Relaxed structures: Fm-3m SrS(100) on Fm-3m LuN(100)

5 cells of SrS(100) on 8 of LuN(100), with [031] along [001]; the film is strained by −1.0% and −1.0% in the plane and +0.6% along its normal. The learned potential PET-MAD placed the film on the substrate, for up to three pairs of terminations. DFT then relaxed up to 6 Å on each side of the interface, with the rest of the substrate held and the rest of the film rigid, and the same atoms of each slab alone.

The interface (80 Lu, 80 N, 30 S and 30 Sr atoms), relaxed in r2SCAN+rVV10:
220
Lattice="6.6692 6.6692 0 -6.6692 6.6692 0 0 0 53.76" pbc="T T F"
N 0.001 0.001 7.255
Lu -1.666 1.668 7.255
Lu 1.668 1.668 7.255
N -3.334 3.335 7.255
N 0.001 3.335 7.255
N 3.335 3.335 7.255
Lu -5.001 5.002 7.255
Lu -1.666 5.002 7.255
Lu 1.668 5.002 7.255
Lu 5.003 5.002 7.255
N -3.334 6.67 7.255
N 0.001 6.67 7.255
N 3.335 6.67 7.255
Lu -1.666 8.337 7.255
Lu 1.668 8.337 7.255
N 0.001 10.004 7.255
N -1.667 1.67 9.536
N 1.667 1.67 9.536
N -5.002 5.004 9.536
N -1.667 5.004 9.536
N 1.667 5.004 9.536
N 5.002 5.004 9.536
N -1.668 8.339 9.536
N 1.667 8.339 9.536
Lu -3.333 3.334 9.556
Lu 0.001 3.334 9.556
Lu -6.668 6.668 9.556
Lu -3.333 6.668 9.556
Lu 0.002 6.668 9.556
Lu 3.336 6.668 9.556
Lu -3.333 10.003 9.556
Lu 0.002 10.003 9.556
N 0 0 11.896
Lu -1.667 1.667 11.896
Lu 1.667 1.667 11.896
N -3.335 3.335 11.896
N 0 3.335 11.896
N 3.335 3.335 11.896
Lu -5.002 5.002 11.896
Lu -1.667 5.002 11.896
Lu 1.667 5.002 11.896
Lu 5.002 5.002 11.896
N -3.335 6.669 11.896
N 0 6.669 11.896
N 3.335 6.669 11.896
Lu -1.667 8.336 11.896
Lu 1.667 8.336 11.896
N 0 10.004 11.896
Lu 0 0 14.254
N -1.667 1.667 14.254
N 1.667 1.667 14.254
Lu -3.335 3.335 14.254
Lu 0 3.335 14.254
Lu 3.335 3.335 14.254
N -5.002 5.002 14.254
N -1.667 5.002 14.254
N 1.667 5.002 14.254
N 5.002 5.002 14.254
Lu -3.335 6.669 14.254
Lu 0 6.669 14.254
Lu 3.335 6.669 14.254
N -1.667 8.336 14.254
N 1.667 8.336 14.254
Lu 0 10.004 14.254
N 0 0 16.612
Lu -1.667 1.667 16.612
Lu 1.667 1.667 16.612
N -3.335 3.335 16.612
N 0 3.335 16.612
N 3.335 3.335 16.612
Lu -5.002 5.002 16.612
Lu -1.667 5.002 16.612
Lu 1.667 5.002 16.612
Lu 5.002 5.002 16.612
N -3.335 6.669 16.612
N 0 6.669 16.612
N 3.335 6.669 16.612
Lu -1.667 8.336 16.612
Lu 1.667 8.336 16.612
N 0 10.004 16.612
Lu 0 0 18.97
N -1.667 1.667 18.97
N 1.667 1.667 18.97
Lu -3.335 3.335 18.97
Lu 0 3.335 18.97
Lu 3.335 3.335 18.97
N -5.002 5.002 18.97
N -1.667 5.002 18.97
N 1.667 5.002 18.97
N 5.002 5.002 18.97
Lu -3.335 6.669 18.97
Lu 0 6.669 18.97
Lu 3.335 6.669 18.97
N -1.667 8.336 18.97
N 1.667 8.336 18.97
Lu 0 10.004 18.97
N 0 0 21.328
Lu -1.667 1.667 21.328
Lu 1.667 1.667 21.328
N -3.335 3.335 21.328
N 0 3.335 21.328
N 3.335 3.335 21.328
Lu -5.002 5.002 21.328
Lu -1.667 5.002 21.328
Lu 1.667 5.002 21.328
Lu 5.002 5.002 21.328
N -3.335 6.669 21.328
N 0 6.669 21.328
N 3.335 6.669 21.328
Lu -1.667 8.336 21.328
Lu 1.667 8.336 21.328
N 0 10.004 21.328
Lu 0 0 23.686
N -1.667 1.667 23.686
N 1.667 1.667 23.686
Lu -3.335 3.335 23.686
Lu 0 3.335 23.686
Lu 3.335 3.335 23.686
N -5.002 5.002 23.686
N -1.667 5.002 23.686
N 1.667 5.002 23.686
N 5.002 5.002 23.686
Lu -3.335 6.669 23.686
Lu 0 6.669 23.686
Lu 3.335 6.669 23.686
N -1.667 8.336 23.686
N 1.667 8.336 23.686
Lu 0 10.004 23.686
Lu -1.637 1.676 26.043
Lu -1.695 4.992 26.04
Lu 1.677 4.975 25.991
N -0.01 6.65 26.003
N 3.346 6.69 26.006
Lu -1.694 8.321 26.039
Lu 1.659 8.361 25.988
Lu -1.643 11.686 26.041
N 0.015 0.019 26.081
N 0.021 3.325 26.057
Lu -5.015 5.029 26.093
N -3.351 6.65 26.079
Lu -4.99 8.309 26.096
N -3.317 9.99 26.057
N -0.019 10.017 26.055
N 3.315 10.014 26.055
N 1.733 5.031 28.213
Lu 0.036 6.638 28.207
Lu 3.299 6.703 28.214
N 1.603 8.313 28.207
N -1.685 1.728 28.32
Lu 0.041 3.384 28.346
Lu 3.375 3.38 28.34
N -1.647 4.948 28.312
N 4.962 5.078 28.312
N -1.63 8.258 28.307
Lu -0.039 9.953 28.334
Lu 3.293 9.957 28.337
Lu -3.274 6.617 28.505
Lu 6.611 6.715 28.511
N -4.939 8.376 28.475
N 1.602 11.628 28.468
S -0.342 0.547 31.408
S -3.008 6.059 31.406
Sr -4.445 8.625 31.404
S -1.675 9.975 31.387
Sr 1.096 11.324 31.409
Sr -1.677 3.294 31.489
S 0.908 4.616 31.455
Sr 3.674 5.891 31.51
Sr -0.359 7.38 31.514
S 2.405 8.649 31.461
Sr -0.334 0.619 34.439
Sr 0.981 4.626 34.45
Sr -3.018 5.983 34.438
S 3.658 5.96 34.447
S -0.341 7.31 34.448
S -4.352 8.639 34.437
Sr -1.676 9.971 34.43
S 1 11.302 34.437
S -1.677 3.3 34.45
Sr 2.335 8.643 34.452
S -0.342 0.633 37.459
Sr -1.676 3.301 37.459
S 0.992 4.635 37.459
S -3.01 5.969 37.459
Sr 3.659 5.969 37.459
Sr -0.342 7.302 37.459
Sr -4.344 8.636 37.459
S 2.325 8.636 37.459
S -1.676 9.97 37.459
Sr 0.992 11.304 37.459
Sr -0.342 0.633 40.489
S -1.676 3.301 40.489
Sr 0.992 4.635 40.489
Sr -3.01 5.969 40.489
S 3.659 5.969 40.489
S -0.342 7.302 40.489
S -4.344 8.636 40.489
Sr 2.325 8.636 40.489
Sr -1.676 9.97 40.489
S 0.992 11.304 40.489
S -0.339 0.638 43.502
Sr -1.672 3.304 43.519
S 0.995 4.639 43.502
S -3.006 5.973 43.502
Sr 3.663 5.972 43.519
Sr -0.338 7.306 43.519
Sr -4.34 8.639 43.519
S 2.329 8.641 43.502
S -1.673 9.975 43.502
Sr 0.995 11.307 43.519
Sr -0.338 0.635 46.47
S -1.672 3.304 46.513
Sr 0.996 4.636 46.47
Sr -3.006 5.97 46.47
S 3.664 5.971 46.513
S -0.338 7.305 46.513
S -4.339 8.639 46.513
Sr 2.33 8.638 46.47
Sr -1.672 9.972 46.47
S 0.996 11.307 46.513

The strained slab of Fm-3m SrS(100) alone (30 S and 30 Sr atoms), relaxed in r2SCAN+rVV10:
60
Lattice="6.6692 6.6692 0 -6.6692 6.6692 0 0 0 28.8" pbc="T T F"
S -0.34 0.626 6.861
Sr -1.676 3.293 6.904
S 0.994 4.628 6.857
S -3.011 5.962 6.858
Sr 3.661 5.962 6.903
Sr -0.341 7.293 6.905
Sr -4.342 8.629 6.904
S 2.327 8.629 6.859
S -1.676 9.963 6.858
Sr 0.992 11.295 6.904
Sr -0.344 0.626 9.856
S -1.678 3.296 9.873
Sr 0.991 4.627 9.855
Sr -3.011 5.961 9.856
S 3.658 5.962 9.874
S -0.345 7.295 9.874
S -4.346 8.63 9.873
Sr 2.324 8.629 9.857
Sr -1.677 9.964 9.856
S 0.989 11.298 9.875
S -0.345 0.625 12.888
Sr -1.679 3.293 12.888
S 0.989 4.627 12.888
S -3.012 5.96 12.888
Sr 3.657 5.96 12.888
Sr -0.345 7.294 12.888
Sr -4.346 8.628 12.888
S 2.323 8.628 12.888
S -1.679 9.962 12.888
Sr 0.989 11.296 12.888
Sr -0.345 0.625 15.918
S -1.679 3.293 15.918
Sr 0.989 4.627 15.918
Sr -3.012 5.96 15.918
S 3.657 5.96 15.918
S -0.345 7.294 15.918
S -4.346 8.628 15.918
Sr 2.323 8.628 15.918
Sr -1.679 9.962 15.918
S 0.989 11.296 15.918
S -0.341 0.629 18.931
Sr -1.675 3.296 18.948
S 0.993 4.631 18.931
S -3.009 5.965 18.931
Sr 3.661 5.963 18.948
Sr -0.341 7.297 18.948
Sr -4.342 8.631 18.948
S 2.327 8.633 18.931
S -1.675 9.966 18.931
Sr 0.993 11.299 18.948
Sr -0.341 0.627 21.899
S -1.674 3.296 21.943
Sr 0.993 4.628 21.899
Sr -3.008 5.962 21.899
S 3.661 5.963 21.943
S -0.34 7.297 21.943
S -4.342 8.631 21.943
Sr 2.327 8.63 21.899
Sr -1.674 9.964 21.899
S 0.994 11.299 21.943
